Relaxed surfaces of Ti2TaSn (Fm-3m)

Miller indices refer to the conventional cell with roughly a = 6.6 Å. A slab's termination, or an adsorbate's site, needn't be the most stable one. Unless it was free, the lattice is the bulk crystal's, which may come from another functional.

A (110) slab (5 Sn, 5 Ta and 10 Ti atoms), relaxed in r2SCAN:
20
Lattice="4.6537 0 0 0 6.5813 0 0 0 24.2073" pbc="T T F"
Sn 0 0 7.375
Ti 2.327 1.707 7.482
Ti 2.327 4.874 7.482
Ta 0 3.291 7.552
Ta 2.327 0 9.75
Ti 0 1.653 9.764
Sn 2.327 3.291 9.844
Ti 0 4.929 9.764
Sn 0 0 12.104
Ti 2.327 1.604 12.104
Ta 0 3.291 12.104
Ti 2.327 4.977 12.104
Ti 0 1.653 14.443
Sn 2.327 3.291 14.364
Ti 0 4.929 14.443
Ta 2.327 0 14.457
Ti 2.327 1.707 16.725
Ta 0 3.291 16.655
Ti 2.327 4.874 16.726
Sn 0 0 16.832

A (331) slab (14 Sn, 14 Ta and 28 Ti atoms), relaxed in r2SCAN:
56
Lattice="9.3073 0 0 2.3268 10.1424 0 0 0 25.4689" pbc="T T F"
Sn 2.326 10.01 7.598
Ti 4.831 8.584 7.896
Ti 9.129 8.588 7.897
Ta 6.979 6.869 8.381
Ta 2.329 7.039 8.36
Ti 4.638 5.434 8.585
Ti 9.322 5.425 8.587
Sn 6.958 3.725 8.875
Sn 2.345 3.767 8.901
Ti 4.637 2.056 9.271
Ti 9.319 2.178 9.26
Ta 7.039 0.542 9.74
Ta 2.267 0.544 9.754
Ti 6.98 9.189 9.946
Ti 2.326 9.051 10.242
Sn 4.691 7.521 10.529
Sn 9.27 7.514 10.529
Ti 6.975 5.854 10.844
Ti 2.332 5.911 10.86
Ta 4.652 4.225 11.172
Ta 9.307 4.25 11.183
Ti 6.968 2.64 11.562
Ti 2.337 2.665 11.578
Sn 4.648 1.072 11.979
Sn 9.311 1.135 11.996
Ti 4.632 9.662 12.389
Ti 9.327 9.658 12.381
Ta 6.979 8.028 12.677
Ta 2.328 7.987 12.792
Ti 4.675 6.352 13.081
Ti 9.287 6.356 13.088
Sn 6.977 4.737 13.472
Sn 2.332 4.799 13.49
Ti 4.643 3.207 13.891
Ti 9.319 3.232 13.907
Ta 2.327 1.648 14.297
Ta 6.981 1.622 14.286
Ti 0.005 0.019 14.625
Ti 6.975 10.104 14.609
Sn 4.616 8.493 14.941
Sn 9.345 8.5 14.941
Ti 6.981 6.964 15.227
Ti 2.327 6.825 15.523
Ta 4.713 5.328 15.714
Ta 9.248 5.33 15.729
Ti 6.969 3.694 16.209
Ti 2.344 3.817 16.198
Sn 4.635 2.105 16.567
Sn 9.331 2.148 16.594
Ti 2.343 0.438 16.884
Ti 6.966 0.448 16.881
Ta 6.978 8.974 17.109
Ta 2.328 9.145 17.088
Ti 4.476 7.429 17.573
Ti 9.491 7.424 17.573
Sn 6.983 6.005 17.871

A (111) slab (6 Sn, 6 Ta and 12 Ti atoms), relaxed in r2SCAN:
24
Lattice="4.6537 0 0 0 8.0604 0 0 0 26.2991" pbc="T T F"
Sn 0 0.046 7.618
Ti 2.327 6.599 8.334
Ti 0 2.828 8.372
Ta 2.327 1.295 9.329
Ta 0 5.479 9.433
Ti 2.327 4.015 10.057
Ti 0 0.026 10.422
Sn 0 2.748 11.214
Sn 2.327 6.666 11.253
Ti 2.327 1.354 12.18
Ti 0 5.373 12.255
Ta 0 0 13.15
Ta 2.327 4.03 13.149
Ti 0 2.687 14.044
Ti 2.327 6.707 14.12
Sn 2.327 1.394 15.047
Sn 0 5.312 15.085
Ti 0 8.035 15.878
Ti 2.327 4.046 16.242
Ta 0 2.581 16.866
Ta 2.327 6.765 16.971
Ti 0 5.232 17.928
Ti 2.327 1.461 17.965
Sn 0 8.014 18.682

A (210) slab (14 Sn, 14 Ta and 28 Ti atoms, net moment 2.8 μB), relaxed in r2SCAN:
56
Lattice="6.5813 0 0 0 14.7162 0 0 0 25.2013" pbc="T T F"
Ti 4.934 6.713 7.609
Ti 1.635 6.636 7.67
Sn 6.56 4.4 8.105
Ta 3.305 4.565 8.272
Sn 3.294 11.776 8.264
Ta 6.58 11.785 8.425
Ti 1.723 2.243 8.872
Ti 4.856 2.233 8.867
Ti 1.566 9.599 8.895
Ti 5.019 9.599 8.892
Sn 0.006 0.018 9.48
Ta 3.285 14.694 9.569
Ta 0.008 7.352 9.704
Sn 3.295 7.446 9.804
Ti 1.658 5.157 10.377
Ti 4.918 5.155 10.393
Ti 1.613 12.545 10.403
Ti 4.971 12.553 10.402
Ta 0.001 2.923 11.039
Sn 3.289 2.939 11.129
Ta 3.295 10.307 11.16
Sn 6.579 10.355 11.194
Ti 1.648 0.709 11.774
Ti 4.933 0.707 11.77
Ti 1.606 8.142 11.927
Ti 4.976 8.138 11.928
Sn 0.006 5.886 12.601
Ta 3.291 5.886 12.601
Ta 0 13.245 12.601
Sn 3.291 13.245 12.601
Ti 1.606 3.63 13.274
Ti 4.976 3.635 13.274
Ti 1.648 11.064 13.427
Ti 4.933 11.066 13.431
Sn 6.579 1.418 14.007
Ta 3.295 1.466 14.041
Sn 3.289 8.834 14.073
Ta 0.001 8.85 14.163
Ti 1.658 6.615 14.825
Ti 4.918 6.618 14.808
Ti 1.613 13.944 14.799
Ti 4.971 13.936 14.799
Sn 3.295 4.327 15.397
Ta 0.008 4.421 15.498
Ta 3.285 11.795 15.632
Sn 0.006 11.755 15.722
Ti 1.566 2.174 16.306
Ti 5.019 2.174 16.309
Ti 1.723 9.53 16.33
Ti 4.856 9.54 16.334
Ta 6.58 14.704 16.776
Ta 3.305 7.208 16.929
Sn 3.294 14.713 16.937
Sn 6.56 7.373 17.096
Ti 1.635 5.137 17.532
Ti 4.934 5.06 17.592
